Relaxed structures from a DFT study of HfCp2Cl2 adsorbed on amorphous SiO2 with 2.1 OSiMe3 and 2.1 OH per nm²

They can include metastable forms and reference structures, such as a clean host or a free molecule. Learned potentials proposed many of the starting structures, and made any amorphous part.

A slab (C19Cl2H46HfO60Si32), relaxed in r2SCAN+rVV10 with the first 34 atoms held:
160
Lattice="12.0481 0 0 -0.1842 12.0409 0 0 0 35" pbc="T T F"
H 6.495 8.504 5
H 1.397 2.37 5.221
H 5.891 4.253 5.189
H 11.44 11.547 5.236
O 0.269 11.591 5.618
O 0.771 2.226 5.933
O 8.161 3.645 6.092
H 10.633 4.226 6.212
Si 6.606 3.958 6.436
Si 6.571 8.685 6.449
Si 0.771 0.764 6.654
O 7.192 10.182 6.744
H 2.94 4.14 6.884
Si 9.444 3.98 7.027
O 5.941 2.668 7.147
O 7.549 7.546 7.092
O 5.076 8.57 7.086
O 2.237 0.405 7.21
O 6.488 5.182 7.481
O 9.145 0.083 7.704
O 11.695 0.874 7.784
O 9.067 5.368 7.81
O 3.884 10.753 7.875
O 9.703 2.679 7.951
Si 7.654 6.183 7.968
Si 7.948 10.878 8
Si 3.326 0.06 8.346
Si 10.2 1.178 8.301
Si 4.285 9.267 8.312
O 8.806 9.659 8.647
O 2.967 8.441 8.835
O 6.863 11.426 9.101
O 5.329 9.28 9.562
O 2.308 11.819 9.685
Si 3.011 4.3 8.33
O 3.019 5.896 8.455
O 4.471 1.164 8.661
Si 5.361 2.516 8.665
O 4.378 3.745 8.988
O 1.799 3.61 9.158
O 7.323 6.42 9.537
Si 2.848 7.02 9.572
O 6.525 2.625 9.804
O 10.326 1.088 9.907
Si 9.211 9.47 10.21
O 1.402 6.783 10.269
O 11.727 3.257 10.548
O 10.696 10.001 10.482
O 4.133 7.027 10.578
Si 1.293 3.321 10.672
O 9.011 7.956 10.71
Si 7.115 11.466 10.707
O 9.035 3.17 10.763
Si 10.445 2.355 10.924
Si 4.963 8.399 10.908
Si 7.6 2.442 11.003
Si 7.666 7.083 10.966
Si 1.996 0.299 11.129
O 7.903 0.859 11.096
O 8.203 10.363 11.088
O 1.968 1.933 11.214
O 0.308 11.837 11.343
O 6.41 7.995 11.49
O 1.672 4.582 11.652
Si 1.149 6.132 11.741
O 5.869 11.213 11.712
O 3.961 9.249 11.849
Si 11.406 10.622 11.793
O 7.948 6.046 12.169
O 11.684 6.174 12.328
O 2.733 11.622 12.26
O 10.696 1.849 12.428
O 0.244 9.389 12.353
O 7.131 2.82 12.514
O 1.939 7.191 12.704
O 10.341 11.273 12.844
Si 3.346 10.276 12.935
Si 1.148 8.479 13.347
Si 5.936 11.256 13.349
Si 10.285 0.718 13.505
Si 8.238 6.439 13.737
O 6.196 0.738 13.836
Si 7.342 1.867 13.833
O 9.714 7.12 13.813
O 8.747 1.067 13.906
Si 11.225 6.577 13.862
H 7.115 8.391 13.938
O 2.284 9.493 13.883
O 7.156 10.316 13.866
O 4.533 10.71 13.925
O 7.149 7.495 14.311
H 4.582 4.419 14.411
O 0.118 7.818 14.399
H 7.766 4.36 14.677
O 8.29 5.172 14.711
O 11.197 0.841 14.816
O 11.44 5.325 14.824
H 7.355 10.446 14.811
O 7.092 2.801 15.122
H 10.809 9.809 15.052
H 4.084 1.579 15.317
H 5.614 5.529 15.306
H 1.6 11.384 15.33
C 4.96 4.66 15.409
H 0.644 2.733 15.619
H 1.946 3.919 15.689
H 4.938 7.973 15.66
H 4.099 4.956 16.015
C 10.588 10.309 15.994
Si 5.808 3.17 16.144
H 9.504 10.428 16.073
C 1.057 3.554 16.209
C 1.196 11.825 16.243
Si 11.396 11.973 16.158
C 4.602 1.765 16.259
H 4.143 10.459 16.27
H 1.859 0.752 16.392
Si 11.851 4.916 16.377
H 8.641 8.401 16.368
H 5.095 0.84 16.567
C 4.562 8.305 16.618
H 9.806 3.567 16.709
H 1.445 6.756 16.743
H 10.909 9.642 16.799
H 6.965 6.416 16.857
C 4.138 9.618 16.944
Cl 6.984 11.014 16.94
H 3.85 2.015 17.014
H 1.486 11.171 17.07
H 1.372 3.158 17.178
C 10.297 4.383 17.243
C 0.547 6.389 17.247
H 9.597 5.223 17.277
H 11.885 7.219 17.299
C 8.312 8.094 17.348
H 9.82 0.922 17.581
C 7.414 7.044 17.609
C 10.902 0.789 17.663
H 11.353 1.769 17.817
C 6.572 3.492 17.805
H 7.387 4.216 17.75
C 4.396 7.503 17.776
H 4.616 6.45 17.852
H 6.98 2.562 18.211
H 10.488 4.059 18.27
H 0.821 6.123 18.271
Hf 6.218 9.111 18.278
C 3.757 9.637 18.297
H 5.828 3.86 18.517
H 11.094 0.189 18.557
C 8.678 8.681 18.587
H 9.317 9.541 18.717
C 3.923 8.327 18.819
H 3.44 10.502 18.856
C 7.215 6.977 19.015
H 6.591 6.268 19.538
C 8.019 7.975 19.613
H 3.728 8.023 19.837
Cl 6.087 10.308 20.349
H 8.068 8.198 20.666

A slab (C19Cl2H46HfO60Si32), relaxed in r2SCAN+rVV10 with the first 34 atoms held:
160
Lattice="12.0481 0 0 -0.1842 12.0409 0 0 0 35" pbc="T T F"
H 6.495 8.504 5
H 1.397 2.37 5.221
H 5.891 4.253 5.189
H 11.44 11.547 5.236
O 0.269 11.591 5.618
O 0.771 2.226 5.933
O 8.161 3.645 6.092
H 10.633 4.226 6.212
Si 6.606 3.958 6.436
Si 6.571 8.685 6.449
Si 0.771 0.764 6.654
O 7.192 10.182 6.744
H 2.94 4.14 6.884
Si 9.444 3.98 7.027
O 5.941 2.668 7.147
O 7.549 7.546 7.092
O 5.076 8.57 7.086
O 2.237 0.405 7.21
O 6.488 5.182 7.481
O 9.145 0.083 7.704
O 11.695 0.874 7.784
O 9.067 5.368 7.81
O 3.884 10.753 7.875
O 9.703 2.679 7.951
Si 7.654 6.183 7.968
Si 7.948 10.878 8
Si 3.326 0.06 8.346
Si 10.2 1.178 8.301
Si 4.285 9.267 8.312
O 8.806 9.659 8.647
O 2.967 8.441 8.835
O 6.863 11.426 9.101
O 5.329 9.28 9.562
O 2.308 11.819 9.685
Si 3.013 4.299 8.331
O 3.005 5.894 8.456
O 4.47 1.165 8.66
Si 5.363 2.516 8.668
O 4.385 3.751 8.987
O 1.808 3.6 9.162
O 7.328 6.428 9.535
Si 2.846 7.019 9.574
O 6.527 2.616 9.811
O 10.332 1.091 9.906
Si 9.21 9.474 10.21
O 1.406 6.788 10.286
O 11.734 3.258 10.547
O 10.691 10.018 10.48
O 4.141 7.018 10.568
Si 1.301 3.318 10.679
O 9.01 7.966 10.722
Si 7.102 11.476 10.699
O 9.037 3.168 10.775
Si 10.452 2.357 10.924
Si 4.964 8.392 10.904
Si 7.603 2.435 11.014
Si 7.667 7.081 10.969
Si 2.019 0.296 11.141
O 7.922 0.852 11.09
O 8.193 10.366 11.099
O 1.979 1.93 11.222
O 0.33 11.832 11.373
O 6.41 7.993 11.492
O 1.68 4.582 11.654
O 5.848 11.239 11.688
Si 1.155 6.131 11.757
O 3.949 9.237 11.834
Si 11.415 10.62 11.795
O 7.955 6.033 12.154
O 11.692 6.166 12.349
O 0.243 9.378 12.343
O 2.775 11.626 12.267
O 10.717 1.845 12.422
O 7.126 2.784 12.527
O 1.942 7.193 12.722
O 10.322 11.263 12.834
Si 3.369 10.265 12.939
H 8.013 10.296 13.296
Si 5.972 11.199 13.334
Si 1.149 8.485 13.354
Si 10.312 0.722 13.505
Si 8.252 6.375 13.735
O 6.243 0.67 13.844
Si 7.352 1.832 13.849
O 9.707 7.103 13.815
O 7.185 10.214 13.789
O 8.775 1.058 13.911
Si 11.228 6.58 13.881
O 2.281 9.51 13.88
O 4.593 10.624 13.923
H 7.085 8.297 14.088
H 4.68 4.407 14.242
O 7.127 7.364 14.353
O 0.105 7.841 14.401
O 8.381 5.058 14.629
H 7.774 4.307 14.694
O 11.249 0.822 14.796
O 11.462 5.344 14.858
H 4.009 1.605 15.14
O 7.075 2.755 15.138
H 10.729 9.781 15.124
H 5.63 5.509 15.233
C 4.966 4.644 15.273
H 4.885 7.886 15.639
H 1.476 11.172 15.623
H 0.596 2.758 15.77
H 4.055 4.948 15.795
H 1.911 3.927 15.865
H 9.302 10.515 15.885
C 10.38 10.351 15.986
C 4.486 1.764 16.11
Si 5.726 3.143 16.076
Si 11.259 11.974 16.198
H 3.928 10.301 16.309
H 4.935 0.823 16.432
C 0.995 3.588 16.357
Si 11.808 4.977 16.441
H 8.459 8.503 16.424
C 1.034 11.734 16.449
H 1.744 0.646 16.528
C 4.458 8.161 16.593
H 9.721 3.684 16.743
H 3.704 2.03 16.827
H 1.419 6.803 16.802
H 6.927 6.393 16.869
C 3.941 9.433 16.948
H 10.536 9.726 16.868
Cl 6.678 10.988 17.098
H 1.264 3.214 17.348
C 10.222 4.492 17.278
H 9.54 5.347 17.3
C 0.497 6.469 17.282
H 11.846 7.31 17.278
H 9.609 1.056 17.409
C 8.163 8.144 17.396
H 1.221 11.166 17.363
C 10.669 0.87 17.603
C 7.337 7.032 17.634
C 4.308 7.309 17.719
H 11.157 1.83 17.776
C 6.396 3.457 17.779
H 7.227 4.163 17.77
H 4.595 6.271 17.768
H 6.758 2.519 18.21
H 10.393 4.171 18.309
H 0.729 6.238 18.325
Hf 6.013 9.018 18.329
C 3.519 9.379 18.287
H 5.619 3.843 18.445
H 10.736 0.291 18.528
C 8.492 8.725 18.648
C 3.751 8.064 18.771
H 9.069 9.624 18.799
H 3.135 10.202 18.868
C 7.141 6.923 19.038
H 6.558 6.168 19.544
C 7.878 7.957 19.658
H 3.548 7.714 19.771
Cl 5.732 10.067 20.468
H 7.91 8.162 20.715

A slab (C19Cl2H46HfO60Si32), relaxed in r2SCAN+rVV10 with the first 34 atoms held:
160
Lattice="12.0481 0 0 -0.1842 12.0409 0 0 0 35" pbc="T T F"
H 6.495 8.504 5
H 1.397 2.37 5.221
H 5.891 4.253 5.189
H 11.44 11.547 5.236
O 0.269 11.591 5.618
O 0.771 2.226 5.933
O 8.161 3.645 6.092
H 10.633 4.226 6.212
Si 6.606 3.958 6.436
Si 6.571 8.685 6.449
Si 0.771 0.764 6.654
O 7.192 10.182 6.744
H 2.94 4.14 6.884
Si 9.444 3.98 7.027
O 5.941 2.668 7.147
O 7.549 7.546 7.092
O 5.076 8.57 7.086
O 2.237 0.405 7.21
O 6.488 5.182 7.481
O 9.145 0.083 7.704
O 11.695 0.874 7.784
O 9.067 5.368 7.81
O 3.884 10.753 7.875
O 9.703 2.679 7.951
Si 7.654 6.183 7.968
Si 7.948 10.878 8
Si 3.326 0.06 8.346
Si 10.2 1.178 8.301
Si 4.285 9.267 8.312
O 8.806 9.659 8.647
O 2.967 8.441 8.835
O 6.863 11.426 9.101
O 5.329 9.28 9.562
O 2.308 11.819 9.685
Si 3.012 4.299 8.33
O 3.016 5.895 8.457
O 4.471 1.164 8.661
Si 5.362 2.516 8.666
O 4.38 3.746 8.988
O 1.801 3.606 9.157
O 7.322 6.421 9.536
Si 2.848 7.02 9.573
O 6.524 2.623 9.808
O 10.325 1.087 9.907
Si 9.213 9.469 10.209
O 1.402 6.785 10.271
O 11.727 3.257 10.546
O 10.7 9.998 10.48
O 4.134 7.027 10.577
Si 1.293 3.32 10.671
O 9.013 7.956 10.709
Si 7.116 11.464 10.707
O 9.035 3.168 10.764
Si 10.447 2.354 10.923
Si 4.964 8.399 10.908
Si 7.6 2.44 11.007
Si 7.667 7.083 10.965
Si 1.997 0.298 11.129
O 7.901 0.857 11.101
O 8.208 10.364 11.088
O 1.968 1.931 11.215
O 0.311 11.832 11.345
O 6.411 7.995 11.491
O 1.675 4.581 11.649
Si 1.152 6.13 11.742
O 5.872 11.204 11.713
Si 11.408 10.618 11.793
O 3.961 9.247 11.852
O 7.953 6.044 12.164
O 11.688 6.168 12.332
O 2.737 11.622 12.26
O 10.7 1.849 12.425
O 0.243 9.384 12.356
O 7.138 2.816 12.522
O 1.941 7.19 12.706
O 10.341 11.272 12.841
Si 3.347 10.276 12.937
Si 1.15 8.477 13.349
Si 5.941 11.246 13.35
Si 10.296 0.717 13.504
Si 8.244 6.427 13.734
O 6.213 0.727 13.836
Si 7.353 1.861 13.839
O 9.718 7.111 13.818
O 8.764 1.072 13.921
Si 11.23 6.57 13.867
H 7.114 8.375 13.939
O 2.283 9.494 13.884
O 7.157 10.3 13.868
O 4.535 10.708 13.928
O 7.152 7.479 14.313
H 4.606 4.421 14.419
O 0.121 7.814 14.402
H 7.76 4.352 14.677
O 8.303 5.154 14.697
O 11.228 0.836 14.804
O 11.451 5.319 14.829
H 7.348 10.424 14.815
H 10.831 9.81 15.045
O 7.098 2.789 15.132
H 4.082 1.576 15.301
H 5.636 5.517 15.333
C 4.976 4.652 15.424
H 1.618 11.323 15.407
H 0.674 2.751 15.66
H 4.991 7.923 15.667
H 1.954 3.958 15.767
H 4.111 4.949 16.023
C 10.599 10.31 15.985
H 9.514 10.424 16.055
C 4.598 1.75 16.247
Si 5.809 3.151 16.151
Si 11.401 11.976 16.157
C 1.057 3.577 16.263
H 4.154 10.395 16.28
C 1.199 11.828 16.28
H 1.862 0.763 16.37
Si 11.822 4.917 16.394
H 8.673 8.398 16.357
H 5.083 0.819 16.547
C 4.609 8.247 16.626
H 9.789 3.533 16.669
H 1.366 6.79 16.811
H 10.916 9.645 16.793
H 7.036 6.386 16.872
Cl 6.983 10.994 16.943
H 3.844 1.996 17.001
C 4.163 9.553 16.953
H 1.351 3.185 17.24
C 10.257 4.353 17.219
H 9.544 5.181 17.241
H 1.473 11.234 17.157
C 0.46 6.406 17.285
H 11.778 7.219 17.311
C 8.357 8.091 17.342
H 9.802 0.939 17.542
C 10.88 0.795 17.648
C 7.48 7.027 17.616
H 11.338 1.77 17.814
C 6.565 3.457 17.82
H 7.377 4.184 17.778
C 4.459 7.442 17.783
H 4.699 6.393 17.859
H 6.975 2.524 18.217
H 10.43 4.026 18.247
H 0.704 6.147 18.32
Hf 6.253 9.079 18.283
C 3.784 9.564 18.306
H 11.046 0.192 18.545
H 5.816 3.812 18.533
C 8.724 8.691 18.574
H 9.35 9.562 18.694
C 3.973 8.257 18.828
H 3.453 10.423 18.867
C 7.294 6.964 19.025
H 6.687 6.248 19.558
C 8.086 7.98 19.61
H 3.786 7.949 19.845
Cl 6.102 10.267 20.358
H 8.142 8.21 20.661

A slab (C19Cl2H46HfO60Si32), relaxed in r2SCAN+rVV10 with the first 34 atoms held:
160
Lattice="12.0481 0 0 -0.1842 12.0409 0 0 0 35" pbc="T T F"
H 6.495 8.504 5
H 1.397 2.37 5.221
H 5.891 4.253 5.189
H 11.44 11.547 5.236
O 0.269 11.591 5.618
O 0.771 2.226 5.933
O 8.161 3.645 6.092
H 10.633 4.226 6.212
Si 6.606 3.958 6.436
Si 6.571 8.685 6.449
Si 0.771 0.764 6.654
O 7.192 10.182 6.744
H 2.94 4.14 6.884
Si 9.444 3.98 7.027
O 5.941 2.668 7.147
O 7.549 7.546 7.092
O 5.076 8.57 7.086
O 2.237 0.405 7.21
O 6.488 5.182 7.481
O 9.145 0.083 7.704
O 11.695 0.874 7.784
O 9.067 5.368 7.81
O 3.884 10.753 7.875
O 9.703 2.679 7.951
Si 7.654 6.183 7.968
Si 7.948 10.878 8
Si 3.326 0.06 8.346
Si 10.2 1.178 8.301
Si 4.285 9.267 8.312
O 8.806 9.659 8.647
O 2.967 8.441 8.835
O 6.863 11.426 9.101
O 5.329 9.28 9.562
O 2.308 11.819 9.685
Si 3.013 4.297 8.332
O 3.014 5.894 8.454
O 4.472 1.163 8.66
Si 5.365 2.515 8.667
O 4.384 3.746 8.989
O 1.806 3.604 9.165
O 7.327 6.428 9.535
Si 2.85 7.018 9.571
O 6.534 2.616 9.804
O 10.333 1.089 9.907
Si 9.203 9.472 10.211
O 1.409 6.786 10.278
O 10.686 10.013 10.471
O 11.737 3.25 10.562
O 4.141 7.02 10.569
Si 1.303 3.318 10.683
O 9.005 7.965 10.726
Si 7.101 11.482 10.697
O 9.044 3.164 10.785
Si 10.456 2.347 10.936
Si 4.962 8.394 10.907
Si 7.606 2.437 11.01
Si 7.663 7.078 10.973
Si 2.011 0.295 11.139
O 7.928 0.854 11.088
O 8.181 10.361 11.1
O 1.982 1.929 11.223
O 0.318 11.838 11.362
O 6.408 7.993 11.496
O 1.681 4.583 11.657
Si 1.156 6.133 11.749
O 5.834 11.264 11.675
O 3.95 9.241 11.839
Si 11.41 10.619 11.783
O 7.951 6.03 12.158
O 11.689 6.18 12.326
O 0.255 9.387 12.325
O 2.757 11.619 12.267
O 10.716 1.826 12.434
O 7.115 2.792 12.517
O 1.938 7.194 12.719
O 10.302 11.246 12.816
Si 3.359 10.265 12.944
Si 1.145 8.489 13.345
H 7.99 10.314 13.292
Si 5.946 11.232 13.317
Si 10.287 0.696 13.503
Si 8.259 6.359 13.741
O 6.215 0.695 13.846
Si 7.336 1.851 13.844
O 9.714 7.087 13.812
O 7.161 10.252 13.786
O 8.748 1.051 13.897
Si 11.236 6.579 13.865
O 2.279 9.503 13.888
O 4.581 10.641 13.921
H 7.061 8.258 14.037
H 4.54 4.402 14.371
O 7.142 7.352 14.368
O 0.093 7.855 14.389
O 8.415 5.039 14.623
H 7.789 4.307 14.727
O 11.199 0.738 14.815
O 11.513 5.34 14.826
O 7.078 2.774 15.133
H 5.618 5.503 15.244
H 4.037 1.616 15.294
H 10.454 9.678 15.294
C 4.944 4.652 15.357
H 1.9 3.646 15.617
H 0.461 2.626 15.654
H 8.991 10.593 15.681
H 1.18 10.845 15.871
H 4.108 4.98 15.983
H 6.453 9.973 16.05
C 10.007 10.364 16.017
Si 5.77 3.177 16.134
C 4.572 1.763 16.235
C 0.995 3.415 16.186
Si 11.023 11.909 16.249
Si -0.058 4.935 16.364
H 5.057 0.822 16.497
H 1.832 6.535 16.473
H 5.479 7.649 16.493
C 0.747 11.5 16.63
H 1.546 0.36 16.683
H 9.816 3.897 16.892
C 6.077 10.441 16.945
H 3.831 1.983 17.009
H 8.081 7.503 17.023
H 9.919 9.838 16.973
C 0.954 6.324 17.089
H 3.992 9.653 17.104
H 9.503 1.371 17.221
H 1.306 3.024 17.159
H 0.38 7.249 17.177
C 10.448 4.652 17.361
H 9.861 5.573 17.417
C 5.906 7.39 17.448
C 4.784 10.262 17.512
C 10.455 0.952 17.559
H 0.819 10.986 17.593
H 7.81 11.649 17.631
H 7.271 4.384 17.666
C 7.286 7.307 17.728
H 11.108 1.79 17.809
C 6.541 3.578 17.769
C 6.788 11.34 17.77
H 1.303 6.049 18.089
H 7.052 2.705 18.185
H 10.668 4.332 18.382
H 10.269 0.382 18.474
H 5.79 3.906 18.491
C 5.198 7.102 18.639
C 4.714 11.04 18.685
H 4.124 7.112 18.762
C 5.958 11.692 18.858
C 7.432 6.914 19.086
Hf 6.423 9.222 19.071
H 3.877 11.09 19.363
C 6.15 6.782 19.643
H 8.365 6.786 19.61
Cl 8.704 9.74 19.643
H 6.419 0.276 19.694
H 5.925 6.539 20.669
Cl 5.456 9.38 21.253

A slab (C9H36O60Si32), relaxed in r2SCAN+rVV10 with the first 34 atoms held:
137
Lattice="12.0481 0 0 -0.1842 12.0409 0 0 0 31" pbc="T T F"
H 6.495 8.504 5
H 1.397 2.37 5.221
H 5.891 4.253 5.189
H 11.44 11.547 5.236
O 0.269 11.591 5.618
O 0.771 2.226 5.933
O 8.161 3.645 6.092
H 10.633 4.226 6.212
Si 6.606 3.958 6.436
Si 6.571 8.685 6.449
Si 0.771 0.764 6.654
O 7.192 10.182 6.744
H 2.94 4.14 6.884
Si 9.444 3.98 7.027
O 5.941 2.668 7.147
O 7.549 7.546 7.092
O 5.076 8.57 7.086
O 2.237 0.405 7.21
O 6.488 5.182 7.481
O 9.145 0.083 7.704
O 11.695 0.874 7.784
O 9.067 5.368 7.81
O 3.884 10.753 7.875
O 9.703 2.679 7.951
Si 7.654 6.183 7.968
Si 7.948 10.878 8
Si 3.326 0.06 8.346
Si 10.2 1.178 8.301
Si 4.285 9.267 8.312
O 8.806 9.659 8.647
O 2.967 8.441 8.835
O 6.863 11.426 9.101
O 5.329 9.28 9.562
O 2.308 11.819 9.685
Si 3.015 4.297 8.332
O 3.024 5.894 8.454
O 4.474 1.161 8.66
Si 5.365 2.513 8.666
O 4.383 3.743 8.991
O 1.804 3.607 9.164
O 7.319 6.439 9.529
Si 2.856 7.018 9.571
O 6.537 2.613 9.799
O 10.338 1.093 9.907
Si 9.203 9.471 10.21
O 1.416 6.782 10.276
O 10.684 10.019 10.464
O 11.738 3.254 10.568
O 4.144 7.024 10.572
Si 1.306 3.318 10.682
O 9.011 7.963 10.722
Si 7.102 11.477 10.701
O 9.043 3.163 10.794
Si 10.457 2.348 10.939
Si 4.968 8.395 10.911
Si 7.606 2.429 11.007
Si 7.668 7.078 10.966
Si 2.011 0.296 11.138
O 7.937 0.849 11.077
O 8.178 10.352 11.103
O 1.983 1.929 11.221
O 0.319 11.838 11.361
O 6.412 7.986 11.506
O 1.692 4.58 11.656
Si 1.167 6.128 11.747
O 5.848 11.267 11.699
O 3.963 9.245 11.847
Si 11.412 10.617 11.777
O 7.965 6.002 12.118
O 11.698 6.17 12.321
O 0.253 9.378 12.31
O 2.759 11.622 12.263
O 10.721 1.821 12.435
O 7.095 2.769 12.51
O 1.942 7.193 12.718
O 10.311 11.24 12.819
Si 3.358 10.27 12.946
Si 1.143 8.489 13.336
H 7.958 10.245 13.328
Si 5.947 11.222 13.345
Si 10.286 0.69 13.499
Si 8.309 6.231 13.707
Si 7.336 1.84 13.84
H 4.265 3.372 13.81
O 9.712 7.055 13.796
O 7.138 10.235 13.838
O 6.21 0.69 13.884
O 8.746 1.04 13.886
H 5.226 4.852 13.941
Si 11.244 6.57 13.857
O 2.268 9.51 13.879
O 4.564 10.658 13.935
H 6.978 7.984 14.221
O 8.607 4.844 14.438
O 7.13 7.058 14.447
O 0.087 7.856 14.379
C 4.648 4.119 14.51
H 7.957 4.184 14.726
O 11.184 0.739 14.822
O 11.541 5.338 14.823
H 3.789 4.648 14.933
O 7.099 2.776 15.133
H 10.508 9.676 15.239
H 0.435 2.628 15.707
H 1.867 3.652 15.79
H 9.043 10.518 15.762
H 1.247 10.933 15.821
H 4.495 1.182 15.942
Si 5.679 3.354 15.857
C 10.088 10.319 16.015
Si 11.054 11.895 16.239
C 0.923 3.415 16.287
Si 11.889 4.923 16.388
H 6.707 5.479 16.588
C 0.796 11.556 16.597
H 1.554 0.443 16.656
C 4.813 1.928 16.673
H 1.68 6.562 16.672
H 9.725 3.795 16.773
H 10.09 9.747 16.947
C 6.248 4.621 17.086
H 3.923 2.281 17.201
C 0.755 6.327 17.205
H 0.153 7.238 17.233
H 9.431 1.162 17.297
H 1.157 3.018 17.278
C 10.283 4.592 17.267
H 9.653 5.485 17.256
H 5.459 1.434 17.402
H 0.911 11.03 17.548
C 10.45 0.881 17.576
H 5.401 4.992 17.668
H 11.008 1.798 17.767
H 6.976 4.199 17.782
H 1.019 6.067 18.233
H 10.445 4.305 18.309
H 10.395 0.319 18.512
